Relaxed point defects in SrTa2O6 (Pnma)

Each is one defect in a periodic cell, named by the atoms that it adds and removes. Nearby atoms may have rearranged, and its site needn't be the most stable one. Unless it was free, the lattice is the bulk crystal's, which may come from another functional.

One O vacancy (O47Sr8Ta16, charge +2), loosely relaxed in r2SCAN:
71
Lattice="0 7.638 -5.6253 0 7.638 5.6253 11.0453 0 0" pbc="T T T"
Ta 3.949 7.668 -5.443
O 8.696 7.262 -4.832
O 5.78 7.393 -4.401
O 0.268 7.36 -4.207
O 3.188 7.245 -3.636
O 9.635 9.533 -3.609
Ta 9.444 7.672 -3.06
Sr 5.885 9.559 -3.038
Ta 1.481 7.547 -2.829
O 1.702 9.464 -2.82
Ta 1.569 3.855 -2.608
Sr 5.069 5.735 -2.61
O 9.418 5.765 -2.619
Ta 1.566 11.49 -2.582
O 7.858 3.485 -2.01
O 1.503 5.797 -1.997
O 7.89 8.079 -2.047
O 7.863 11.061 -2.014
O 10.87 7.874 -1.662
O 10.783 3.605 -1.591
O 10.754 11.187 -1.595
O 5.238 3.612 -1.211
O 5.305 7.886 -1.176
O 5.239 11.16 -1.204
O 2.324 3.478 -0.782
O 6.974 5.762 -0.749
O 2.283 11.11 -0.743
O 6.962 13.352 -0.734
Ta 7.223 7.635 -0.281
Sr 10.542 13.328 -0.283
Ta 7.082 3.865 -0.183
Sr 10.646 5.718 -0.194
O 3.811 5.799 -0.194
Ta 7.076 11.47 -0.192
O 3.898 13.35 -0.198
Sr 0.396 1.956 0.131
O 7.124 1.919 0.169
Ta 3.915 3.795 0.214
O 7.146 9.526 0.229
Sr 0.31 9.612 0.231
Ta 3.904 11.43 0.207
Ta 4.265 7.573 0.434
O 3.906 9.445 0.641
O 4.07 1.922 0.737
O 8.779 7.296 0.733
O 8.694 4.189 0.785
O 8.677 11.82 0.801
O 5.76 4.11 1.232
O 5.742 11.655 1.233
O 5.887 7.351 1.323
O 0.28 4.017 1.597
O 0.305 7.418 1.555
O 0.252 11.766 1.599
O 3.161 4.172 2.037
O 3.172 11.814 2.025
O 3.213 7.241 2.087
O 9.598 9.567 2.069
Ta 9.446 3.777 2.596
Ta 9.478 7.671 2.605
O 1.606 9.571 2.642
Ta 9.449 11.453 2.616
Sr 6.017 9.595 2.676
O 9.43 5.725 2.948
Ta 1.579 7.615 3.021
Sr 5.116 5.657 3.118
O 1.419 5.723 3.564
O 7.886 7.999 3.602
O 10.785 7.883 4.021
O 5.275 7.881 4.387
O 2.345 8.025 4.833
Ta 7.084 7.614 5.419

One O vacancy (O47Sr8Ta16), loosely relaxed in r2SCAN:
71
Lattice="0 7.638 -5.6253 0 7.638 5.6253 11.0453 0 0" pbc="T T T"
Ta 3.949 7.674 -5.441
O 8.706 7.268 -4.848
O 5.798 7.373 -4.406
O 0.305 7.445 -4.041
O 3.164 7.376 -3.583
O 9.601 9.547 -3.614
Ta 9.46 7.684 -3.009
Sr 5.922 9.547 -3.031
O 9.433 5.74 -2.66
Ta 1.568 3.844 -2.612
Sr 5.097 5.739 -2.601
Ta 1.572 7.551 -2.589
Ta 1.564 11.54 -2.586
O 7.875 3.452 -2.035
O 1.411 5.729 -1.97
O 7.861 8.026 -2.033
O 7.861 11.067 -2.033
O 10.768 3.556 -1.6
O 10.764 7.896 -1.583
O 10.763 11.201 -1.581
O 5.262 3.569 -1.239
O 5.251 7.898 -1.217
O 5.251 11.196 -1.216
O 2.354 3.44 -0.796
O 6.966 5.731 -0.785
O 2.37 8.027 -0.79
O 2.368 11.075 -0.788
O 6.965 13.363 -0.786
Ta 7.104 3.851 -0.207
O 3.895 5.725 -0.155
Sr 10.581 5.711 -0.202
Ta 7.09 7.61 -0.204
Ta 7.09 11.486 -0.205
O 3.895 13.37 -0.156
Sr 10.583 13.384 -0.201
Sr 0.408 1.909 0.164
O 7.142 1.91 0.169
Ta 3.947 3.783 0.185
Ta 3.944 7.673 0.222
Sr 0.45 9.55 0.171
O 7.141 9.547 0.19
Ta 3.943 11.423 0.223
O 4.124 1.91 0.733
O 8.702 4.19 0.782
O 8.696 7.266 0.771
O 4.09 9.547 0.825
O 8.694 11.83 0.771
O 5.796 4.083 1.221
O 5.794 7.371 1.233
O 5.795 11.724 1.233
O 0.302 4.013 1.583
O 0.268 7.36 1.577
O 0.267 11.734 1.578
O 3.161 4.078 2.043
O 3.173 7.23 2.041
O 9.618 9.548 2.028
O 3.173 11.862 2.041
Ta 9.459 3.773 2.617
Ta 9.466 7.667 2.591
O 1.607 9.549 2.649
Sr 5.97 9.548 2.603
Ta 9.466 11.427 2.591
Sr 5.099 5.717 3.025
O 9.434 5.717 2.966
Ta 1.569 7.619 3.012
O 7.875 8.004 3.59
O 1.412 5.729 3.651
O 10.768 7.9 4.025
O 5.262 7.887 4.385
O 2.354 8.017 4.83
Ta 7.107 7.606 5.419

One O vacancy (O47Sr8Ta16, charge +1, atomic moments summing to 0.5 μB), loosely relaxed in r2SCAN:
71
Lattice="0 7.638 -5.6253 0 7.638 5.6253 11.0453 0 0" pbc="T T T"
Ta 3.942 7.674 -5.443
O 8.702 7.275 -4.831
O 5.778 7.375 -4.405
O 0.311 7.442 -4.032
O 3.142 7.343 -3.588
O 9.62 9.547 -3.589
Ta 9.46 7.681 -3.009
Sr 5.929 9.547 -3.032
Ta 1.578 3.81 -2.632
Sr 5.114 5.732 -2.603
O 9.453 5.738 -2.647
Ta 1.566 7.47 -2.557
Ta 1.564 11.625 -2.555
O 7.877 3.452 -2.023
O 1.419 5.699 -1.954
O 7.874 8.023 -2.022
O 7.874 11.07 -2.022
O 10.785 3.549 -1.604
O 10.795 7.898 -1.586
O 10.796 11.197 -1.585
O 5.257 3.565 -1.233
O 5.259 7.893 -1.226
O 5.259 11.201 -1.226
O 2.357 3.416 -0.819
O 6.97 5.73 -0.772
O 2.379 8.066 -0.833
O 2.378 11.031 -0.832
O 6.97 13.365 -0.773
Ta 7.094 3.849 -0.199
O 3.871 5.728 -0.174
Sr 10.56 5.704 -0.186
Ta 7.095 7.611 -0.201
Ta 7.094 11.485 -0.201
O 3.871 13.367 -0.175
Sr 10.56 13.391 -0.185
Sr 0.401 1.909 0.169
O 7.14 1.91 0.181
Ta 3.94 3.783 0.184
Ta 3.954 7.674 0.202
Sr 0.423 9.547 0.178
O 7.142 9.547 0.192
Ta 3.955 11.422 0.203
O 4.088 1.909 0.757
O 8.699 4.184 0.797
O 8.695 7.263 0.786
O 4.075 9.548 0.8
O 8.694 11.833 0.787
O 5.777 4.082 1.22
O 5.778 7.378 1.224
O 5.779 11.717 1.225
O 0.31 4.016 1.594
O 0.276 7.36 1.578
O 0.276 11.734 1.578
O 3.141 4.111 2.037
O 3.161 7.233 2.022
O 9.62 9.547 2.031
O 3.16 11.863 2.021
Ta 9.46 3.776 2.616
Ta 9.462 7.669 2.602
O 1.624 9.547 2.586
Sr 5.963 9.547 2.603
Ta 9.462 11.425 2.601
Sr 5.114 5.725 3.023
O 9.453 5.719 2.98
Ta 1.579 7.648 2.993
O 7.877 8.004 3.602
O 1.42 5.758 3.671
O 10.785 7.909 4.021
O 5.258 7.892 4.391
O 2.357 8.04 4.807
Ta 7.096 7.608 5.427
